Relaxed structures: CdNi on amorphous Al2O3

The learned potential PET-MAD made the oxide and the electrode by melting and quenching. DFT then relaxed the atoms toward forces of 0.1 eV/Å.

A periodic stack of oxide and electrode (Al58Cd38Ni37O87), relaxed in r2SCAN:
220
Lattice="10.5 0 0 0 10.5 0 0 0 27.4664" pbc="T T T"
Al 9.995 3.009 0.315
O 1.995 5.678 0.519
O 7.044 5.41 0.557
Al 0.339 6.047 0.62
O 1.284 2.889 0.971
O 4.47 1.257 1.111
O 9.155 1.581 1.092
O 4.141 4.229 1.191
O 2.804 9.265 1.24
O 9.948 4.62 1.255
Al 7.396 1.435 1.448
O 6.57 3.026 1.361
O 6.74 10.3 1.356
Al 10.005 0.053 1.537
Al 4.99 9.977 1.546
Al 7.381 8.64 1.685
O 0.379 7.429 1.812
Al 2.874 5.229 1.926
O 5.573 8.24 1.883
Al 4.924 2.809 1.975
O 0.981 0.687 2.208
Al 7.07 5.539 2.338
Al 1.966 8.052 2.298
O 9.03 9.287 2.363
O 3.185 6.854 2.642
O 7.907 7.102 2.563
Al 1.429 2.555 2.707
Al 2.543 0.058 2.839
Al 9.664 4.383 2.994
Al 9.544 7.582 3.11
O 7.526 1.493 3.24
O 7.952 4.274 3.202
Al 4.832 7.274 3.187
O 4.296 10.197 3.167
O 2.17 4.331 3.277
O 5.575 5.678 3.27
O 2.74 1.71 3.535
O 10.421 2.917 3.582
O 5.358 3.029 3.655
O 10.019 5.879 3.723
O 1.71 9.165 3.686
Al 7.18 3.021 4.236
Al 8.046 0.579 4.672
Al 4.957 4.437 4.729
O 4.952 8.174 4.688
O 9.822 0.217 4.805
O 10.005 7.98 4.838
Al 5.011 9.96 4.791
Al 10.186 1.976 5.126
Al 2.41 4.828 5.062
Al 0.509 9.394 5.082
O 3.87 5.868 5.222
O 6.641 10.291 5.188
Al 2.879 1.887 5.323
O 8.442 2.244 5.389
O 3.53 3.499 5.516
O 6.506 4.154 5.528
Al 10.113 6.258 5.459
O 3.733 0.355 5.749
O 1.232 2.021 5.842
O 1.088 5.47 5.932
Al 4.662 7.199 6.16
O 8.79 5.76 6.426
O 1.359 9.424 6.579
Al 7.184 5.231 6.755
O 5.99 6.466 6.956
Al 2.972 9.856 7.094
O 4.005 8.442 7.185
Cd 1.141 4.777 8.356
Cd 6.79 3.237 8.811
Cd 0.719 8.466 8.8
Cd 9.175 6.438 8.883
Cd 5.205 9.171 9.11
Cd 6.252 5.978 9.423
Cd 3.136 0.732 9.458
Cd 9.601 2.936 9.616
Cd 3.699 3.575 9.62
Cd 2.967 6.6 9.736
Cd 7.573 0.696 9.976
Cd 7.762 8.278 10.826
Ni 3.165 9.076 10.945
Ni 5.111 7.572 11.109
Cd 10.045 10.196 11.081
Cd 1.337 2.022 11.32
Ni 4.569 5.227 11.423
Cd 5.835 2.309 11.581
Cd 9.788 5.077 11.598
Ni 5.677 9.99 11.56
Cd 0.779 7.679 11.73
Ni 3.719 0.777 12.156
Ni 8.656 2.721 12.242
Cd 6.939 5.048 12.233
Cd 2.194 4.649 12.298
Ni 3.22 7.034 12.335
Ni 1.754 10.119 12.653
Ni 8.806 7.077 13.14
Ni 4.124 9.067 13.089
Cd 7.814 0.194 13.162
Ni 10.385 0.999 13.332
Cd 6.342 7.739 13.317
Ni 0.259 3.396 13.469
Ni 2.174 1.791 13.741
Cd 4.273 3.421 13.729
Ni 10.115 9.036 13.668
Ni 5.389 0.877 13.964
Ni 6.834 2.964 13.976
Ni 8.706 4.61 14.012
Ni 1.961 8.312 14.088
Cd 0.491 6.143 14.28
Ni 8.977 2.337 14.625
Cd 3.416 6.319 14.772
Ni 3.393 10.436 14.77
Ni 1.972 3.989 15.05
Ni 8.105 8.671 15.015
Ni 1.188 10.272 15.106
Ni 9.414 0.097 15.415
Cd 6.032 5.453 15.357
Ni 0.651 1.961 15.522
Ni 7.192 1.188 15.623
Cd 5.247 8.744 15.681
Ni 3.222 2.133 15.846
Ni 10.175 4.087 15.864
Cd 8.683 6.349 15.984
Ni 0.026 8.326 16.012
Ni 5.478 2.936 16.061
Ni 7.753 3.695 16.164
Ni 2.52 8.53 16.346
Ni 5.023 0.654 16.494
Ni 3.666 4.411 16.682
Ni 9.256 1.971 16.983
Ni 2.733 0.267 17.136
Cd 1.488 6.116 17.122
Ni 4.182 6.702 17.217
Cd 7.848 9.891 17.412
Cd 1.402 3.09 17.675
Cd 0.316 10.435 17.723
Cd 6.921 2.034 18.142
Cd 6.369 7.624 18.239
Cd 9.258 4.378 18.296
Cd 4.058 2.191 18.446
Cd 5.732 4.769 18.351
Cd 9.524 7.619 18.517
Cd 3.365 8.788 18.724
O 2.724 3.234 20.305
O 6.742 4.781 20.724
Al 8.369 4.104 20.761
O 3.717 8.483 20.945
O 9.228 7.714 20.965
O 8.311 2.281 21.122
Al 2.387 4.776 21.082
O 6.672 9.779 21.114
Al 1.795 2.064 21.212
O 1.421 6.351 21.205
O 0.315 3.01 21.31
O 3.898 5.655 21.341
O 0.735 0.568 21.46
Al 7.72 8.358 21.532
Al 7.202 0.958 21.635
Al 5.63 5.688 21.662
Al 5.125 9.075 21.75
Al 10.261 6.636 21.895
O 6.086 7.451 21.89
Al 9.786 1.572 21.956
O 9.422 5.047 21.985
Al 2.811 7.323 21.963
O 5.78 1.691 22.143
O 8.624 0.239 22.572
O 2.817 1.33 22.551
O 1.854 4.33 22.823
O 1.795 8.633 22.767
Al 1.74 10.402 22.763
Al 0.081 3.957 22.913
Al 4.464 1.595 23.217
O 4.583 9.925 23.195
O 7.91 8.249 23.293
O 6.147 5.44 23.406
O 10.081 2.365 23.52
O 4.407 3.465 23.646
O 3.342 6.624 23.563
O 0.013 6.947 23.716
Al 3.215 4.807 23.8
Al 6.665 7.107 23.904
Al 8.513 9.773 24.094
Al 6.026 3.893 24.289
O 7.425 2.81 24.411
Al 0.942 8.427 24.358
O 0.95 10.312 24.354
O 9.914 4.525 24.592
O 5.332 7.915 24.812
Al 5.229 9.736 24.842
O 5.097 1.205 24.905
O 6.962 10.052 24.896
Al 9.264 2.862 25.031
Al 9.484 6.15 25.006
O 9.684 8.845 25.124
O 8.951 0.911 25.306
Al 7.124 1.268 25.285
O 7.69 6.471 25.309
Al 3.767 6.973 25.327
O 3.146 5.208 25.501
O 2.374 8.22 25.698
Al 0.137 0.431 25.869
O 5.765 4.143 26.054
O 0.321 2.321 26.218
O 3.552 2.749 26.578
O 4.481 9.988 26.614
O 1.885 0.467 26.681
Al 4.773 1.395 26.718
O 8.65 3.468 26.692
O 10.055 6.75 26.655
Al 4.155 4.609 26.819
O 4.832 6.461 26.797
Al 6.635 6.68 26.834
Al 9.289 8.393 26.778
O 6.584 1.676 26.903
Al 2.781 9.496 26.91
Al 1.96 2.198 26.971
Al 7.007 3.712 27.251
O 7.67 8.09 27.438
O 10.15 9.828 27.375

A periodic stack of oxide and electrode (Al58Cd38Ni37O87), relaxed in r2SCAN:
220
Lattice="10.5 0 0 0 10.5 0 0 0 28.0287" pbc="T T T"
O 6.392 3.531 0.214
O 9.198 4.48 0.223
Al 3.04 5.842 0.174
Al 0.447 0.444 0.368
O 6.65 6.02 0.396
Al 5.922 1.831 0.474
O 3.011 4.136 0.528
O 4.146 1.39 0.616
O 1.851 9.807 0.787
Al 3.683 10.137 0.759
O 1.188 6.067 0.916
Al 2.836 2.542 0.969
Al 1.279 7.893 0.987
Al 7.622 4.706 1.136
Al 5.825 7.551 1.108
O 9.91 8.225 1.221
Al 10.311 5.196 1.418
O 4.229 6.612 1.48
O 5.084 9.375 1.573
O 10.29 1.088 1.877
O 6.373 1.375 2.114
O 8.907 6.037 2.2
O 8.192 9.7 2.523
O 0.366 4.057 2.63
O 6.764 7.593 2.589
O 2.069 7.789 2.636
Al 8.616 7.918 2.64
Al 6.43 10.125 2.635
O 2.414 2.253 2.682
O 7.536 4.041 2.756
Al 0.635 2.33 2.85
Al 3.408 6.549 3.085
Al 9.346 0.365 3.349
Al 6.768 2.616 3.502
O 2.811 4.959 3.637
Al 8.248 5.439 3.825
O 7.992 1.382 4.024
O 5.025 2.928 4.036
Al 3.196 3.14 4.128
Al 1.195 8.321 4.052
O 0.004 1.532 4.25
Al 0.985 4.905 4.233
O 10.332 9.44 4.161
O 5.974 9.531 4.222
O 8.581 7.299 4.344
Al 6.184 7.603 4.342
O 4.338 7.309 4.459
O 6.584 5.805 4.593
O 9.674 4.838 4.75
O 1.077 6.684 4.804
O 2.343 9.202 5.042
O 1.567 3.403 5.092
O 7.178 3.267 5.38
O 3.528 1.722 5.539
Al 8.062 1.686 5.837
Al 0.528 2.123 5.811
Al 5.194 2.445 5.832
Al 3.519 8.098 5.857
Al 2.865 0.164 5.997
Al 6.041 9.844 5.98
Al 10.256 9.81 6.011
Al 6.569 4.808 6.053
Al 8.387 7.388 6.137
O 6.772 8.165 6.109
O 8.778 0.115 6.239
O 6.297 1.081 6.231
O 1.121 0.518 6.427
O 9.53 2.755 6.537
Al 9.485 4.545 6.513
O 4.308 9.597 6.464
Al 0.916 6.829 6.637
O 10.045 8.087 6.601
O 5.108 4.039 6.664
O 8.059 5.654 6.731
O 2.534 7.318 7.043
O 0.323 5.342 7.266
Ni 5.167 3.814 8.558
Cd 7.693 9.561 9.132
Cd 3.179 2.118 9.225
Cd 7.265 2.585 9.34
Cd 2.786 7.369 9.529
Cd 1.463 4.613 9.631
Cd 1.355 10.056 9.871
Ni 4.107 5.084 10.163
Cd 5.296 0.248 10.302
Cd 8.034 6.962 10.351
Cd 9.291 1.042 10.457
Ni 6.496 4.915 10.557
Ni 5.19 2.935 10.787
Cd 9.177 4.226 10.774
Ni 1.02 2.279 10.893
Ni 9.543 9.087 11.175
Cd 5.148 7.259 11.311
Ni 2.981 3.497 11.531
Cd 0.323 6.833 11.53
Ni 2.959 0.842 11.593
Ni 7.139 9.178 11.711
Ni 2.79 5.957 11.972
Ni 7.031 1.183 12.137
Ni 0.65 0.252 12.337
Ni 0.88 4.345 12.381
Ni 7.066 3.58 12.475
Ni 4.932 4.716 12.456
Cd 2.551 8.652 12.513
Ni 6.93 6.04 12.801
Ni 8.622 7.676 12.852
Cd 9.61 2.38 12.996
Cd 4.671 2.15 13.14
Cd 5.137 9.804 13.135
Ni 8.732 10.309 13.118
Ni 1.753 2.209 13.163
Ni 2.917 4.267 13.749
Cd 9.22 5.194 13.816
Cd 0.046 8.785 14.042
Ni 2.92 0.238 14.075
Cd 1.403 6.306 14.39
Cd 4.392 6.5 14.393
Cd 7.433 2.254 14.71
Cd 6.892 8.155 14.682
Ni 0.789 3.714 14.858
Ni 4.863 3.779 15.113
Cd 0.631 0.877 15.223
Ni 2.878 2.338 15.217
Ni 2.238 8.804 15.345
Cd 6.907 5.349 15.502
Cd 5.176 1 15.711
Ni 4.531 9.001 15.739
Cd 8.581 10.15 15.817
Ni 2.799 4.545 16.096
Ni 2.872 0.28 16.631
Cd 9.164 3.569 16.788
Ni 0.705 5.246 16.814
Ni 6.337 3.204 16.935
Ni 5.655 7.269 16.926
Cd 0.323 7.928 16.94
Ni 1.327 2.775 17.029
Cd 3.01 6.949 17.044
Ni 6.446 9.614 17.242
Ni 3.874 2.783 17.335
Ni 4.809 5.007 17.282
Ni 7.52 1.323 17.469
Cd 8.131 7.715 17.704
Cd 10.069 1.103 18.104
Ni 5.16 0.906 18.24
Cd 4.168 9.089 18.528
Cd 7.068 5.306 18.631
Cd 2.425 4.585 18.795
Cd 2.524 1.348 18.979
Cd 10.038 5.639 19.122
Cd 5.456 3.098 19.401
Cd 7.237 0.133 19.738
O 3.678 8.361 20.74
O 0.684 2.184 20.87
O 6.669 6.935 21.06
O 2.203 4.789 21.28
O 0.757 9.576 21.287
Al 6.295 4.999 21.435
Al 5.032 7.521 21.536
Al 0.126 0.731 21.569
O 5.957 3.228 21.563
Al 0.737 6.037 21.586
O 9.01 0.031 21.72
Al 2.302 8.853 21.727
O 9.731 7.138 21.837
Al 1.218 3.423 21.944
O 4.7 5.736 21.875
Al 8 6.893 22.21
Al 9.696 8.903 22.301
O 1.874 7.244 22.422
Al 3.591 4.506 22.558
O 6.853 0.587 22.732
O 5.321 8.731 22.809
O 2.587 2.96 22.907
O 0.301 4.691 22.909
O 7.444 5.34 22.879
Al 5.951 2.131 23.023
O 8.04 8.409 23.076
O 2.58 9.905 23.177
Al 8.531 1.089 23.372
O 10.454 1.178 23.355
O 4.812 3.518 23.745
Al 6.843 9.551 23.671
O 4.601 0.973 23.819
O 7.611 2.678 23.781
O 0.01 9.093 23.86
Al 4.259 9.641 23.923
O 3.24 5.424 24.122
Al 2.424 6.947 24.068
Al 3.427 2.181 24.243
Al 7.522 4.344 24.349
Al 1.143 10.489 24.252
Al 0.182 5.046 24.622
O 8.206 0.08 24.849
O 0.873 6.657 24.92
O 3.406 8.176 24.863
O 1.996 1.335 25.074
O 5.772 9.456 25.101
Al 4.373 4.571 25.23
O 9.007 4.826 25.214
Al 0.033 8.2 25.365
O 6.232 4.665 25.575
O 3.46 3.139 25.822
O 1.266 9.424 25.915
O 0.715 3.953 25.98
Al 1.842 2.613 26.289
Al 2.797 8.702 26.421
Al 8.318 0.778 26.454
O 9.329 7.77 26.468
O 9.018 2.288 26.554
Al 9.527 3.861 26.635
O 4.262 5.572 26.817
Al 5.901 9.655 26.806
O 6.638 0.746 27.246
O 4.137 9.609 27.153
Al 5.844 4.965 27.278
O 2.445 7.517 27.628
O 9.435 10.337 27.559
Al 8.817 8.654 27.822
O 1.489 1.878 27.896
O 6.937 8.591 27.865

A periodic stack of oxide and electrode (Al58Cd38Ni37O87), relaxed in r2SCAN:
220
Lattice="10.5 0 0 0 10.5 0 0 0 28.1152" pbc="T T T"
O 4.987 2.181 0.073
O 4.331 5.118 0.068
O 6.315 10.126 0.246
O 7.162 3.886 0.296
O 0.046 7.142 0.26
Al 6.183 8.416 0.418
Al 5.476 3.854 0.543
O 0.757 1.437 0.683
Al 0.968 3.201 0.862
O 7.872 7.89 0.867
Al 2.837 5.071 1.042
Al 6.081 1.08 1.073
O 0.875 9.336 1.233
O 4.754 8.153 1.368
Al 8.285 3.348 1.481
O 7.761 1.597 1.699
O 2.571 3.419 1.707
O 10.037 3.726 1.775
O 2.053 6.36 1.966
Al 0.663 7.624 1.968
Al 1.163 0.358 2.073
O 5.144 3.863 2.345
O 5.099 1.226 2.569
O 9.621 6.715 2.665
Al 8.025 7.519 2.671
O 2.676 0.811 2.815
Al 3.724 2.575 2.772
O 6.46 6.627 2.751
Al 8.455 0.47 2.884
O 7.978 4.38 2.879
Al 4.931 7.538 2.953
O 10.229 0.471 3.082
O 7.874 9.296 3.147
Al 6.327 4.906 3.203
Al 9.719 4.974 3.279
Al 4.156 0.065 3.502
O 4.038 6.219 3.729
O 1.273 7.941 3.743
Al 2.22 6.341 3.782
O 4.726 8.971 4.024
O 0.878 5.118 4.051
O 3.173 3.137 4.419
O 8.277 1.049 4.539
O 7.937 7.342 4.782
Al 10.225 0.599 4.881
O 6.331 4.95 4.943
Al 7.944 9.064 4.964
O 4.157 0.79 5.094
O 0.202 2.266 5.132
O 9.176 4.799 5.138
Al 0.58 8.567 5.293
O 9.566 9.507 5.376
O 1.344 10.227 5.435
Al 1.73 3.034 5.572
Al 4.26 5.91 5.604
O 2.501 6.137 5.613
Al 7.785 5.85 5.663
Al 4.223 2.518 5.804
Al 0.796 5.68 5.835
Al 5.096 8.93 5.889
O 6.691 9.908 5.928
Al 7.309 1.202 6.018
O 5.98 2.367 6.14
Al 9.628 3.354 6.146
O 5.254 7.229 6.117
Al 2.818 0.279 6.212
O 0.157 7.208 6.287
O 4.429 4.306 6.485
O 0.739 4.117 6.637
Al 6.191 4.096 6.579
O 2.696 2.004 6.677
O 8.53 2.198 6.858
O 3.747 9.481 6.863
O 7.458 5.082 7.203
Cd 0.426 7.553 8.72
Cd 3.095 8.725 8.874
Cd 8.091 2.19 9.307
Cd 2.986 5.614 9.344
Cd 10.446 10.35 9.256
Cd 9.839 4.949 9.421
Cd 5.641 0.506 9.617
Cd 5.502 7.373 10.023
Cd 6.69 4.572 10.302
Cd 2.479 0.675 10.447
Cd 0.366 2.521 10.51
Cd 8.671 7.355 10.561
Cd 4.043 3.107 10.763
Ni 4.229 9.477 11.144
Cd 2.3 7.632 11.398
Ni 6.431 2.191 11.455
Ni 4.488 5.49 11.622
Cd 8.705 0.993 11.916
Cd 1.555 4.721 11.853
Cd 6.693 9.334 11.925
Ni 6.828 6.398 12.152
Cd 10.388 9.204 12.17
Ni 4.421 1.011 12.447
Cd 9.207 4.894 12.625
Ni 4.718 7.697 12.577
Cd 1.736 1.823 13.032
Ni 6.659 4.025 12.954
Ni 0.634 6.831 13.233
Ni 8.737 7.457 13.274
Ni 2.998 6.193 13.453
Cd 4.052 3.507 13.649
Cd 2.698 9.468 13.599
Ni 5.336 5.782 13.927
Cd 6.752 1.564 14.034
Ni 8.134 9.641 13.967
Ni 6.546 7.812 14.155
Ni 5.271 9.87 14.157
Cd 9.975 0.819 14.49
Ni 7.633 5.712 14.546
Ni 10.292 8.677 14.738
Ni 3.58 1.171 14.85
Cd 1.354 4.57 14.912
Ni 4.333 7.734 14.888
Ni 9.863 6.258 15.1
Ni 3.748 5.56 15.615
Ni 1.423 1.987 15.68
Cd 9.044 3.733 15.698
Cd 6.079 3.862 15.738
Ni 8.25 7.882 15.747
Cd 1.807 7.468 15.762
Ni 1.484 10.189 15.942
Ni 7.821 10.479 16.097
Ni 5.517 0.752 16.223
Ni 6.05 6.485 16.221
Ni 3.768 9.581 16.187
Ni 3.27 3.331 16.342
Ni 6.029 8.867 16.333
Ni 9.601 1.495 16.868
Ni 7.312 2.045 17.154
Ni 4.064 7.368 17.232
Ni 3.209 1.103 17.255
Ni 0.834 3.543 17.338
Cd 9.881 9.31 17.348
Ni 2.275 5.455 17.431
Ni 4.583 4.926 17.672
Cd 10.156 5.975 17.744
Ni 5.023 2.492 17.758
Cd 7.577 7.681 18.219
Cd 2.383 9.047 18.333
Cd 1.004 1.078 18.487
Cd 5.366 10.341 18.595
Cd 9.301 3.107 18.849
Cd 6.666 4.156 18.869
Cd 2.884 3.422 19.022
Cd 5.216 6.668 19.413
O 3.76 7.413 21.072
O 5.503 10.059 21.137
O 9.249 2.762 21.233
Al 7.793 3.649 21.178
O 2.222 4.694 21.209
Al 2.438 6.362 21.535
O 0.798 7.213 21.606
Al 4.356 8.905 21.816
O 1.196 1.96 21.878
O 6.394 2.535 21.872
O 2.755 9.794 21.888
O 8.099 5.281 22.049
Al 6.482 0.692 22.064
Al 1.185 8.921 22.102
O 10.498 10.195 22.081
Al 9.942 1.528 22.237
Al 9.44 6.547 22.187
O 3.586 2.366 22.277
Al 2.065 3.42 22.316
O 8.197 0.53 22.359
O 8.615 8.009 22.384
Al 2.501 0.925 22.499
Al 5.037 3.231 22.755
O 5.22 5.011 22.841
Al 9.004 9.576 22.872
O 2.757 6.364 23.345
Al 6.949 5.17 23.423
O 4.787 8.322 23.477
O 5.795 0.409 23.691
O 10.146 6.022 23.73
Al 4.535 6.482 23.868
O 1.18 8.55 23.857
O 10.082 2.164 23.97
O 2.038 3.582 24.125
Al 1.246 6.822 24.13
O 1.947 0.666 24.168
O 7.481 3.719 24.178
O 6.426 6.477 24.465
O 4.92 2.963 24.555
O 9.463 9.815 24.583
Al 5.22 9.507 24.889
Al 0.757 9.955 24.949
Al 5.99 1.6 25.001
Al 1.201 2.124 25.01
Al 8.759 2.838 24.958
Al 3.469 3.805 25.222
O 4.051 5.517 25.465
Al 9.748 5.631 25.453
O 6.957 9.122 25.517
O 7.707 1.44 25.605
O 0.902 6.244 25.768
Al 7.06 7.371 25.798
O 4.903 0.559 25.937
O 9.606 4.001 25.947
Al 8.348 10.258 25.886
O 4.189 8.422 25.971
O 0.439 0.961 26.141
O 2.789 2.575 26.313
O 8.72 6.941 26.264
O 1.231 9.084 26.452
Al 4.36 6.54 26.933
Al 2.878 8.881 27.043
Al 3.799 1.307 27.087
O 6.024 7.139 27.215
O 9.287 9.698 27.324
Al 1.251 6.333 27.44
O 2.799 7.146 27.601
Al 0.656 10.441 27.611
O 2.845 0.002 27.745
Al 9.144 7.97 27.759
O 1.47 4.685 28.034

A periodic stack of oxide and electrode (Al58Cd38Ni37O87), relaxed in r2SCAN:
220
Lattice="10.5 0 0 0 10.5 0 0 0 28.8784" pbc="T T T"
O 7.981 9.705 0.023
Al 3.712 1.296 0.191
O 4.614 2.823 0.15
Al 9.319 5.353 0.441
O 5.67 7.548 0.414
Al 2.072 5.639 0.481
O 5.068 10.485 0.561
Al 6.217 3.25 0.723
O 8.701 3.658 0.708
Al 4.42 8.836 0.691
Al 9.816 9.686 0.71
Al 6.778 0.076 0.961
O 9.832 0.904 1.035
O 7.14 1.778 0.992
O 8.189 6.474 0.968
O 1.169 9.636 1.021
O 0.425 5.173 1.052
O 2.371 7.22 1.308
Al 1.21 0.933 1.501
Al 6.608 6.459 1.545
O 5.787 4.823 1.626
Al 8.883 2.196 1.803
O 3.037 1.373 2.018
O 2.602 4.612 2.042
O 9.505 8.742 2.157
O 4.055 8.96 2.445
O 0.353 2.588 2.471
Al 0.906 4.288 2.545
Al 4.241 4.812 2.592
O 6.837 9.761 2.6
Al 2.953 7.623 2.889
O 6.912 7.153 3.188
Al 8.07 8.55 3.168
O 0.845 0.208 3.304
O 4.254 6.435 3.31
O 8.104 2.123 3.353
Al 0.241 9.064 3.446
Al 3.672 2.011 3.538
Al 5.257 9.749 3.53
O 4.574 3.578 3.795
O 5.133 0.984 3.91
O 1.579 7.962 3.936
O 0.213 4.782 4.007
Al 0.667 1.762 4.07
Al 6.878 1.56 4.433
Al 5.589 6.976 4.401
O 2.228 2.553 4.511
O 9.269 8.687 4.505
O 5.266 8.613 4.846
O 7.447 0.238 5.41
O 5.879 5.596 5.449
O 10.226 1.453 5.47
Al 5.192 3.937 5.506
O 2.4 5.753 5.537
Al 10.243 5.051 5.631
O 6.549 2.825 5.662
Al 1.616 7.297 5.7
Al 2.352 4.026 5.788
O 8.592 4.675 6.057
O 10.423 6.767 6.084
Al 9.229 8.084 6.185
Al 8.89 0.534 6.272
O 3.854 3.547 6.508
O 7.672 7.429 6.539
O 0.742 3.815 6.578
Al 7.25 5.777 6.641
O 1.755 8.753 6.596
Al 7.738 3.316 6.918
O 9.63 9.606 7.013
Al 0.168 2.216 7.075
Cd 5.779 9.187 7.11
O 8.852 2.039 7.371
Al 0.883 9.762 7.724
O 1.107 1 7.795
O 6.859 4.537 7.825
Cd 4.064 2.444 8.666
Cd 4.395 8.125 9.328
Cd 5.908 0.356 9.456
Cd 1.234 8.093 9.85
Cd 7.961 4.994 9.95
Cd 9.435 9.849 10.346
Cd 2.79 0.081 10.661
Cd 8.93 2.17 10.793
Cd 6.035 3.012 10.919
Cd 6.934 8.052 11.099
Cd 4.206 5.683 11.239
Cd 3.018 2.74 11.527
Ni 7.286 0.365 11.642
Ni 1.617 6.323 11.645
Ni 3.251 8.127 11.616
Cd 0.313 4.026 11.737
Cd 9.474 6.734 11.705
Ni 5.013 9.659 11.698
Ni 6.757 5.548 12.131
Cd 0.985 8.738 12.832
Ni 8.858 9.189 12.773
Ni 5.169 7.381 13.043
Ni 4.933 3.994 13.117
Ni 2.568 4.656 13.144
Cd 5.244 1.34 13.327
Cd 1.348 1.099 13.496
Cd 7.45 3.308 13.547
Ni 6.513 9.485 13.464
Ni 7.528 7.386 13.561
Ni 0.587 5.809 13.712
Ni 2.82 6.927 13.652
Cd 8.816 0.927 13.919
Ni 8.76 5.441 14.009
Cd 3.753 9.338 14.171
Ni 6.392 5.601 14.443
Ni 9.717 7.575 14.395
Cd 10.331 3.436 14.85
Ni 4.197 5.448 14.86
Cd 3.057 2.947 14.957
Ni 8.208 9.082 15.177
Ni 0.169 9.838 15.174
Ni 1.293 7.591 15.307
Ni 5.799 7.886 15.317
Ni 2.001 5.332 15.526
Ni 5.558 3.665 15.551
Ni 2.515 0.475 15.786
Cd 6.25 10.439 15.84
Ni 7.337 2.178 16.007
Ni 7.857 4.453 16.039
Ni 10.18 5.788 16.049
Ni 7.95 6.816 15.951
Ni 3.502 7.283 16.089
Ni 8.833 0.42 16.507
Ni 5.772 5.901 16.717
Ni 4.158 9.457 16.867
Cd 4.515 1.708 16.976
Ni 1.84 9.107 16.952
Cd 9.865 8.244 17.183
Ni 9.203 2.843 17.253
Ni 3.616 4.956 17.332
Cd 0.569 1.035 17.409
Cd 1.044 4.025 17.645
Ni 1.64 6.688 17.557
Cd 6.877 8.287 17.795
Cd 6.265 3.774 18.121
Cd 8.762 5.485 18.237
Ni 2.823 0.276 18.425
Cd 4.265 7.298 18.544
Cd 7.69 1.179 18.693
Cd 5.206 10.198 19.283
Cd 3.635 2.902 19.351
Cd 1.517 8.653 19.419
Cd 2.345 5.526 19.849
Cd 1.355 1.209 20.277
O 9.159 5.457 20.449
O 0.434 8.024 21.419
O 10.392 2.506 21.47
Al 9.74 4.136 21.476
Al 9.756 6.72 21.526
O 4.276 3.487 21.733
O 8.62 0.308 22.407
O 2.365 0.972 22.428
O 8.479 7.635 22.402
O 0.106 5.361 22.454
O 6.515 5.702 22.484
Al 3.127 2.541 22.625
Al 1.978 5.354 22.562
Al 9.268 1.856 22.672
O 8.464 3.513 22.653
Al 5.01 4.766 22.651
Al 1.211 8.403 22.907
O 3.729 5.87 23.124
Al 8.8 9.27 23.101
O 2.88 8.906 23.158
Al 7.42 4.571 23.538
Al 7.038 7.173 23.463
Al 3.366 0.097 23.577
O 2.197 3.754 23.583
O 1.6 6.851 23.769
O 10.466 9.221 23.89
O 4.034 1.79 24.006
O 5.926 3.769 23.987
Al 3.61 7.422 24.043
O 5.398 7.691 24.047
O 7.476 8.922 24.259
O 9.597 1.844 24.459
O 7.83 5.92 24.646
O 4.361 10.006 24.915
Al 5.389 2.387 24.971
Al 5.89 9.134 24.994
Al 0.878 6.081 25.201
Al 2.714 3.607 25.305
O 10.182 4.775 25.322
O 6.723 1.338 25.405
Al 10.312 3.046 25.569
Al 8.415 1.133 25.653
Al 0.084 9.166 25.677
O 2.328 5.253 25.781
O 10.241 7.346 25.782
O 3.238 7.743 25.81
O 1.464 2.507 26.028
O 4.298 3.323 26.109
Al 8.869 6.164 26.085
O 9.049 10.033 26.206
O 1.501 10.043 26.253
Al 3.724 9.429 26.586
O 5.573 8.858 26.744
O 9.046 2.449 26.765
Al 1.946 1.076 27.043
O 5.022 5.976 27.005
Al 3.154 6.323 26.969
O 7.756 7.382 26.995
O 3.654 0.671 27.262
Al 6.03 7.317 27.474
Al 8.573 8.856 27.495
Al 4.743 4.18 27.63
O 9.044 5.141 27.562
Al 8.274 3.579 27.829
O 6.559 3.854 27.932
O 1.621 6.731 27.901
O 10.218 8.656 28.159
O 3.278 4.96 28.286
O 3.26 8.765 28.259
O 1.846 1.501 28.75
Al 1.567 8.29 28.785
